Relaxed surfaces of Ho2Co2SnC (Immm)

Miller indices refer to the conventional cell with roughly a = 4.1 Å, b = 6.3 Å, c = 8.3 Å. A slab's termination, or an adsorbate's site, needn't be the most stable one. Unless it was free, the lattice is the bulk crystal's, which may come from another functional.

A (001) slab (3 C, 6 Co, 6 Ho and 3 Sn atoms), relaxed in r2SCAN:
18
Lattice="4.1276 0 0 0 6.2102 0 0 0 26.8583" pbc="T T F"
Ho 0 0 7.926
Sn 0 3.105 9.06
Co 2.064 1.721 9.244
Co 2.064 4.489 9.244
C 2.064 0 9.315
Ho 0 0 10.985
Ho 2.064 3.105 11.803
Sn 2.064 0 13.429
Co 0 1.394 13.429
C 0 3.105 13.429
Co 0 4.816 13.429
Ho 2.064 3.105 15.055
Ho 0 0 15.873
C 2.064 0 17.544
Co 2.064 1.721 17.614
Co 2.064 4.489 17.614
Sn 0 3.105 17.799
Ho 0 0 18.932

A (001) slab with H added as an adsorbate (6 C, 12 Co, 1 H, 12 Ho and 6 Sn atoms), relaxed in r2SCAN with the first 22 atoms held:
37
Lattice="4.1276 6.2102 0 -4.1276 6.2102 0 0 0 26.8583" pbc="T T F"
Ho 0 0 6.676
Ho 0 6.21 6.676
Sn 0 3.105 7.81
Sn 0 9.315 7.81
Co -2.064 4.489 7.994
Co 2.064 4.489 7.994
Co -2.064 7.932 7.994
Co 2.064 7.932 7.994
C -2.064 6.21 8.065
C 2.064 6.21 8.065
Ho 0 0 9.735
Ho 0 6.21 9.735
Ho -2.064 3.105 10.553
Ho 2.064 3.105 10.553
Co 0 1.394 12.179
C 0 3.105 12.179
Co 0 4.816 12.179
Sn -2.064 6.21 12.179
Sn 2.064 6.21 12.179
Co 0 7.604 12.179
C 0 9.315 12.179
Co 0 11.026 12.179
Ho -2.064 3.106 13.805
Ho 2.064 3.104 13.805
Ho 0.113 6.21 14.671
Ho 4.01 6.21 14.669
C -2.068 6.21 16.072
Co -2.066 4.487 16.285
Co -2.066 7.934 16.285
Co 2.063 4.492 16.372
Co 2.063 7.928 16.372
C 2.062 6.21 16.478
Sn -0.002 3.106 16.562
Sn -0.002 9.315 16.562
Ho -3.801 6.21 17.781
Ho -0.343 6.21 17.785
H -2.073 6.21 19.15

A (001) slab with CO added as an adsorbate (7 C, 12 Co, 12 Ho, 1 O and 6 Sn atoms), relaxed in r2SCAN with the first 22 atoms held:
38
Lattice="4.1276 6.2102 0 -4.1276 6.2102 0 0 0 26.8583" pbc="T T F"
Ho 0 0 6.676
Ho 0 6.21 6.676
Sn 0 3.105 7.81
Sn 0 9.315 7.81
Co -2.064 4.489 7.994
Co 2.064 4.489 7.994
Co -2.064 7.932 7.994
Co 2.064 7.932 7.994
C -2.064 6.21 8.065
C 2.064 6.21 8.065
Ho 0 0 9.735
Ho 0 6.21 9.735
Ho -2.064 3.105 10.553
Ho 2.064 3.105 10.553
Co 0 1.394 12.179
C 0 3.105 12.179
Co 0 4.816 12.179
Sn -2.064 6.21 12.179
Sn 2.064 6.21 12.179
Co 0 7.604 12.179
C 0 9.315 12.179
Co 0 11.026 12.179
Ho 2.052 3.09 13.796
Ho -2.053 3.165 13.796
Ho -4.086 6.261 14.658
Ho -0.033 6.269 14.668
C 2.096 6.313 16.191
Co -2.07 4.672 16.311
Co 2.076 8.033 16.321
Co -2.078 8.109 16.315
Sn 0.017 9.459 16.348
C -2.063 6.393 16.374
Sn -0.017 3.285 16.47
Co 2.075 4.673 16.948
Ho -0.035 0.264 17.761
Ho 0.094 6.507 17.778
C 2.019 5.075 18.595
O 1.596 5.852 19.472

A (001) slab with CO added as an adsorbate (7 C, 12 Co, 12 Ho, 1 O and 6 Sn atoms), relaxed in r2SCAN with the first 22 atoms held:
38
Lattice="4.1276 6.2102 0 -4.1276 6.2102 0 0 0 26.8583" pbc="T T F"
Ho 0 0 6.676
Ho 0 6.21 6.676
Sn 0 3.105 7.81
Sn 0 9.315 7.81
Co -2.064 4.489 7.994
Co 2.064 4.489 7.994
Co -2.064 7.932 7.994
Co 2.064 7.932 7.994
C -2.064 6.21 8.065
C 2.064 6.21 8.065
Ho 0 0 9.735
Ho 0 6.21 9.735
Ho -2.064 3.105 10.553
Ho 2.064 3.105 10.553
Co 0 1.394 12.179
C 0 3.105 12.179
Co 0 4.816 12.179
Sn -2.064 6.21 12.179
Sn 2.064 6.21 12.179
Co 0 7.604 12.179
C 0 9.315 12.179
Co 0 11.026 12.179
Ho -2.007 9.292 13.745
Ho 2.011 9.315 13.792
Ho 4.095 6.185 14.708
Ho 0.015 6.199 14.801
Sn 0.087 2.974 15.955
Co 2.022 4.554 16.426
C -2.078 6.044 16.394
Co -2.058 7.759 16.423
Sn -0.101 9.234 16.416
Co -2.087 4.308 16.536
C 2.006 6.287 16.545
Co 2.132 8.018 16.904
Ho -0.018 0.036 17.809
Ho -0.119 5.562 17.946
C -1.511 3.261 17.981
O -0.934 3.728 19.019

A (001) slab with CO added as an adsorbate (7 C, 12 Co, 12 Ho, 1 O and 6 Sn atoms), relaxed in r2SCAN with the first 22 atoms held:
38
Lattice="4.1276 6.2102 0 -4.1276 6.2102 0 0 0 26.8583" pbc="T T F"
Ho 0 0 6.676
Ho 0 6.21 6.676
Sn 0 3.105 7.81
Sn 0 9.315 7.81
Co -2.064 4.489 7.994
Co 2.064 4.489 7.994
Co -2.064 7.932 7.994
Co 2.064 7.932 7.994
C -2.064 6.21 8.065
C 2.064 6.21 8.065
Ho 0 0 9.735
Ho 0 6.21 9.735
Ho -2.064 3.105 10.553
Ho 2.064 3.105 10.553
Co 0 1.394 12.179
C 0 3.105 12.179
Co 0 4.816 12.179
Sn -2.064 6.21 12.179
Sn 2.064 6.21 12.179
Co 0 7.604 12.179
C 0 9.315 12.179
Co 0 11.026 12.179
Ho -2.064 3.166 13.785
Ho -2.064 9.297 13.797
Ho -4.075 6.25 14.678
Ho -0.054 6.25 14.678
C 2.062 6.329 16.163
Co -2.065 4.686 16.316
Co 2.063 8.049 16.309
Co -2.065 8.117 16.336
Sn -0.016 3.287 16.384
C -2.066 6.403 16.425
Sn 0.014 9.497 16.386
Co 2.063 4.68 16.91
Ho -0.12 0.359 17.79
Ho 0.112 6.567 17.79
C 2.062 5.143 18.531
O 2.064 6.101 19.347

A (001) slab (6 C, 12 Co, 12 Ho and 6 Sn atoms), relaxed in r2SCAN with the first 22 atoms held:
36
Lattice="4.1276 6.2102 0 -4.1276 6.2102 0 0 0 26.8583" pbc="T T F"
Ho 0 0 6.676
Ho 0 6.21 6.676
Sn 0 3.105 7.81
Sn 0 9.315 7.81
Co -2.064 4.489 7.994
Co 2.064 4.489 7.994
Co -2.064 7.932 7.994
Co 2.064 7.932 7.994
C -2.064 6.21 8.065
C 2.064 6.21 8.065
Ho 0 0 9.735
Ho 0 6.21 9.735
Ho -2.064 3.105 10.553
Ho 2.064 3.105 10.553
Co 0 1.394 12.179
C 0 3.105 12.179
Co 0 4.816 12.179
Sn -2.064 6.21 12.179
Sn 2.064 6.21 12.179
Co 0 7.604 12.179
C 0 9.315 12.179
Co 0 11.026 12.179
Ho -2.064 3.123 13.811
Ho 2.065 3.111 13.813
Ho 0.016 0.024 14.628
Ho -0.016 6.233 14.629
C -2.063 6.203 16.323
C 2.064 6.193 16.277
Co -2.062 4.48 16.373
Co 2.065 4.472 16.386
Co -2.062 7.928 16.355
Co 2.065 7.914 16.358
Sn -0.003 3.087 16.552
Sn 0.006 9.298 16.557
Ho 0.026 6.176 17.691
Ho 4.103 6.177 17.69
